Relaxed structures from a DFT study of gaseous Si(OH)4; name: tetrahydroxysilane

They can include metastable forms and fragments. An ion may have rearranged or come apart. Learned potentials proposed many of the starting structures.

The cation of Si(OH)4 (4 H, 4 O and 1 Si atoms, charge +1, doublet), relaxed in ωB97X-D3(BJ):
9
pbc="F F F"
Si -0.075 -0.005 -0.128
O -1.618 -0.342 -0.075
H -2.324 -0.05 -0.657
O 0.364 1.118 1.048
H 1.263 1.498 1.028
O 0.766 -1.042 0.899
H 0.316 -1.394 1.69
O 0.725 0.283 -1.46
H 0.583 -0.066 -2.344
